Relaxed structures from a DFT study of HF adsorbed on Ru/Si-terminated CsCl-type RuSi(110)

They can include metastable forms and reference structures, such as a clean host or a free molecule. Learned potentials proposed many of the starting structures, and made any amorphous part.

A slab (FHRu32Si32), relaxed in rev-vdW-DF2 with the first 32 atoms held:
66
Lattice="10.1525 0 0 -3.3842 9.5719 0 0 0 22.5" pbc="T T F"
Ru 0.846 1.196 6
Si 3.384 1.196 6
Ru 5.922 1.196 6
Si 8.46 1.196 6
Si 0 3.59 6
Ru 2.538 3.59 6
Si 5.076 3.59 6
Ru 7.614 3.59 6
Ru -0.846 5.982 6
Si 1.692 5.982 6
Ru 4.23 5.982 6
Si 6.768 5.982 6
Si -1.692 8.375 6
Ru 0.846 8.375 6
Si 3.384 8.375 6
Ru 5.922 8.375 6
Si 0 0 8.072
Ru 2.538 0 8.072
Si 5.076 0 8.072
Ru 7.614 0 8.072
Ru -0.846 2.393 8.072
Si 1.692 2.393 8.072
Ru 4.23 2.393 8.072
Si 6.768 2.393 8.072
Si -1.692 4.786 8.072
Ru 0.846 4.786 8.072
Si 3.384 4.786 8.072
Ru 5.922 4.786 8.072
Ru -2.538 7.179 8.072
Si 0 7.179 8.072
Ru 2.538 7.179 8.072
Si 5.076 7.179 8.072
Ru 0.845 1.197 10.091
Ru 5.923 1.196 10.091
Ru 2.539 3.588 10.09
Ru 7.615 3.588 10.091
Ru -0.848 5.982 10.09
Ru 4.232 5.983 10.09
Ru 0.845 8.376 10.09
Ru 5.922 8.377 10.091
Si 3.384 1.196 10.183
Si 8.46 1.197 10.185
Si -0.001 3.588 10.181
Si 5.077 3.589 10.183
Si 1.692 5.982 10.182
Si 6.768 5.982 10.183
Si -1.693 8.376 10.183
Si 3.385 8.377 10.181
Ru 2.537 0.002 12.126
Ru -0.844 2.396 12.127
Ru 4.231 2.391 12.126
Ru 0.849 4.79 12.126
Ru 5.924 4.786 12.126
Ru 2.536 7.175 12.125
Ru 7.613 7.179 12.126
Ru 4.229 9.57 12.127
Si -0.001 0.001 12.269
Si 1.695 2.397 12.277
Si 6.769 2.393 12.269
Si -1.689 4.79 12.277
Si 3.386 4.785 12.271
Si -0.002 7.18 12.272
Si 5.074 7.176 12.277
Si 1.69 9.568 12.277
H 1.718 5.995 14.491
F 1.742 6.015 15.437

A slab (FHRu32Si32), relaxed in rev-vdW-DF2 with the first 32 atoms held:
66
Lattice="10.1525 0 0 -3.3842 9.5719 0 0 0 22.5" pbc="T T F"
Ru 0.846 1.196 6
Si 3.384 1.196 6
Ru 5.922 1.196 6
Si 8.46 1.196 6
Si 0 3.59 6
Ru 2.538 3.59 6
Si 5.076 3.59 6
Ru 7.614 3.59 6
Ru -0.846 5.982 6
Si 1.692 5.982 6
Ru 4.23 5.982 6
Si 6.768 5.982 6
Si -1.692 8.375 6
Ru 0.846 8.375 6
Si 3.384 8.375 6
Ru 5.922 8.375 6
Si 0 0 8.072
Ru 2.538 0 8.072
Si 5.076 0 8.072
Ru 7.614 0 8.072
Ru -0.846 2.393 8.072
Si 1.692 2.393 8.072
Ru 4.23 2.393 8.072
Si 6.768 2.393 8.072
Si -1.692 4.786 8.072
Ru 0.846 4.786 8.072
Si 3.384 4.786 8.072
Ru 5.922 4.786 8.072
Ru -2.538 7.179 8.072
Si 0 7.179 8.072
Ru 2.538 7.179 8.072
Si 5.076 7.179 8.072
Ru 0.845 1.197 10.091
Ru 5.921 1.198 10.09
Ru 2.537 3.59 10.091
Ru 7.615 3.589 10.091
Ru -0.846 5.981 10.091
Ru 4.231 5.981 10.09
Ru 0.844 8.376 10.09
Ru 5.924 8.375 10.09
Si 3.383 1.197 10.183
Si 8.461 1.198 10.181
Si 0 3.589 10.185
Si 5.076 3.589 10.183
Si 1.691 5.981 10.181
Si 6.769 5.982 10.183
Si -1.692 8.375 10.183
Si 3.384 8.376 10.182
Ru 2.536 0 12.126
Ru 4.229 2.395 12.126
Ru 9.305 2.391 12.127
Ru 0.848 4.788 12.127
Ru 5.923 4.784 12.126
Ru -2.536 7.179 12.126
Ru 2.541 7.183 12.125
Ru 4.227 9.568 12.125
Si 5.074 0.001 12.272
Si 1.691 2.394 12.269
Si 6.766 2.389 12.276
Si -1.691 4.786 12.269
Si 3.386 4.79 12.277
Si 0.003 7.182 12.277
Si 5.078 7.177 12.271
Si 6.765 9.568 12.277
H 3.398 8.348 14.485
F 3.412 8.347 15.432

A slab (FHRu32Si32), relaxed in rev-vdW-DF2 with the first 32 atoms held:
66
Lattice="10.1525 0 0 -3.3842 9.5719 0 0 0 22.5" pbc="T T F"
Ru 0.846 1.196 6
Si 3.384 1.196 6
Ru 5.922 1.196 6
Si 8.46 1.196 6
Si 0 3.59 6
Ru 2.538 3.59 6
Si 5.076 3.59 6
Ru 7.614 3.59 6
Ru -0.846 5.982 6
Si 1.692 5.982 6
Ru 4.23 5.982 6
Si 6.768 5.982 6
Si -1.692 8.375 6
Ru 0.846 8.375 6
Si 3.384 8.375 6
Ru 5.922 8.375 6
Si 0 0 8.072
Ru 2.538 0 8.072
Si 5.076 0 8.072
Ru 7.614 0 8.072
Ru -0.846 2.393 8.072
Si 1.692 2.393 8.072
Ru 4.23 2.393 8.072
Si 6.768 2.393 8.072
Si -1.692 4.786 8.072
Ru 0.846 4.786 8.072
Si 3.384 4.786 8.072
Ru 5.922 4.786 8.072
Ru -2.538 7.179 8.072
Si 0 7.179 8.072
Ru 2.538 7.179 8.072
Si 5.076 7.179 8.072
Ru 0.846 1.195 10.091
Ru 5.923 1.195 10.09
Ru 2.536 3.59 10.09
Ru 7.616 3.589 10.09
Ru -0.847 5.983 10.091
Ru 4.229 5.983 10.09
Ru 0.845 8.375 10.091
Ru 5.923 8.375 10.091
Si 3.383 1.195 10.181
Si 8.461 1.196 10.183
Si 0 3.59 10.183
Si 5.076 3.59 10.182
Si 1.691 5.983 10.183
Si 6.77 5.984 10.181
Si -1.692 8.376 10.185
Si 3.384 8.375 10.183
Ru 2.54 0.003 12.127
Ru -0.844 2.393 12.126
Ru 4.233 2.397 12.125
Ru 0.844 4.786 12.126
Ru 5.92 4.783 12.125
Ru 2.538 7.181 12.126
Ru 7.613 7.177 12.127
Ru 4.231 9.57 12.126
Si 0.001 0 12.269
Si 5.079 0.004 12.276
Si 1.695 2.397 12.276
Si 6.77 2.392 12.272
Si 3.382 4.787 12.272
Si 8.458 4.783 12.277
Si -0.001 7.18 12.269
Si 5.074 7.175 12.277
H 5.079 3.593 14.491
F 5.092 3.612 15.437

A slab (FHRu32Si32), relaxed in rev-vdW-DF2 with the first 32 atoms held:
66
Lattice="10.1525 0 0 -3.3842 9.5719 0 0 0 22.5" pbc="T T F"
Ru 0.846 1.196 6
Si 3.384 1.196 6
Ru 5.922 1.196 6
Si 8.46 1.196 6
Si 0 3.59 6
Ru 2.538 3.59 6
Si 5.076 3.59 6
Ru 7.614 3.59 6
Ru -0.846 5.982 6
Si 1.692 5.982 6
Ru 4.23 5.982 6
Si 6.768 5.982 6
Si -1.692 8.375 6
Ru 0.846 8.375 6
Si 3.384 8.375 6
Ru 5.922 8.375 6
Si 0 0 8.072
Ru 2.538 0 8.072
Si 5.076 0 8.072
Ru 7.614 0 8.072
Ru -0.846 2.393 8.072
Si 1.692 2.393 8.072
Ru 4.23 2.393 8.072
Si 6.768 2.393 8.072
Si -1.692 4.786 8.072
Ru 0.846 4.786 8.072
Si 3.384 4.786 8.072
Ru 5.922 4.786 8.072
Ru -2.538 7.179 8.072
Si 0 7.179 8.072
Ru 2.538 7.179 8.072
Si 5.076 7.179 8.072
Ru 0.845 1.197 10.091
Ru 5.921 1.197 10.09
Ru 2.537 3.589 10.091
Ru 7.615 3.588 10.091
Ru -0.846 5.981 10.091
Ru 4.231 5.98 10.09
Ru 0.843 8.375 10.09
Ru 5.923 8.375 10.09
Si 3.383 1.197 10.183
Si 8.462 1.198 10.182
Si 0 3.59 10.185
Si 5.076 3.589 10.183
Si 1.691 5.981 10.18
Si 6.769 5.982 10.183
Si -1.692 8.375 10.183
Si 3.384 8.376 10.182
Ru 2.536 0.001 12.126
Ru -0.847 2.392 12.127
Ru 4.23 2.395 12.126
Ru 0.849 4.79 12.126
Ru 5.924 4.784 12.126
Ru -2.536 7.179 12.126
Ru 2.541 7.184 12.125
Ru 4.228 9.569 12.126
Si 5.074 0 12.271
Si 1.692 2.395 12.269
Si 6.767 2.39 12.276
Si -1.69 4.787 12.269
Si 3.387 4.79 12.277
Si 0.003 7.183 12.277
Si 5.077 7.176 12.272
Si 6.766 9.569 12.276
H 3.375 8.364 14.486
F 3.434 8.448 15.427

A slab (FHRu32Si32), relaxed in rev-vdW-DF2 with the first 32 atoms held:
66
Lattice="10.1525 0 0 -3.3842 9.5719 0 0 0 22.5" pbc="T T F"
Ru 0.846 1.196 6
Si 3.384 1.196 6
Ru 5.922 1.196 6
Si 8.46 1.196 6
Si 0 3.59 6
Ru 2.538 3.59 6
Si 5.076 3.59 6
Ru 7.614 3.59 6
Ru -0.846 5.982 6
Si 1.692 5.982 6
Ru 4.23 5.982 6
Si 6.768 5.982 6
Si -1.692 8.375 6
Ru 0.846 8.375 6
Si 3.384 8.375 6
Ru 5.922 8.375 6
Si 0 0 8.072
Ru 2.538 0 8.072
Si 5.076 0 8.072
Ru 7.614 0 8.072
Ru -0.846 2.393 8.072
Si 1.692 2.393 8.072
Ru 4.23 2.393 8.072
Si 6.768 2.393 8.072
Si -1.692 4.786 8.072
Ru 0.846 4.786 8.072
Si 3.384 4.786 8.072
Ru 5.922 4.786 8.072
Ru -2.538 7.179 8.072
Si 0 7.179 8.072
Ru 2.538 7.179 8.072
Si 5.076 7.179 8.072
Ru 0.847 1.195 10.09
Ru 5.923 1.196 10.091
Ru 2.54 3.589 10.09
Ru 7.613 3.59 10.09
Ru -0.847 5.984 10.09
Ru 4.23 5.983 10.091
Ru 0.847 8.375 10.091
Ru 5.921 8.376 10.091
Si 3.385 1.196 10.183
Si 8.46 1.195 10.181
Si 0 3.59 10.182
Si 5.076 3.59 10.183
Si 1.693 5.984 10.181
Si 6.768 5.983 10.183
Si -1.692 8.376 10.183
Si 3.384 8.376 10.185
Ru 7.616 0.003 12.127
Ru -0.843 2.397 12.125
Ru 4.232 2.393 12.126
Ru 0.844 4.782 12.125
Ru 5.921 4.786 12.126
Ru -2.539 7.181 12.126
Ru 2.537 7.177 12.127
Ru -0.845 9.57 12.126
Si 0.002 0.004 12.277
Si 5.077 0 12.269
Si 1.694 2.392 12.271
Si 6.771 2.397 12.276
Si -1.693 4.787 12.272
Si 3.382 4.783 12.277
Si -0.002 7.175 12.277
Si 5.076 7.179 12.269
H 0.028 3.588 14.486
F 0.055 3.599 15.432
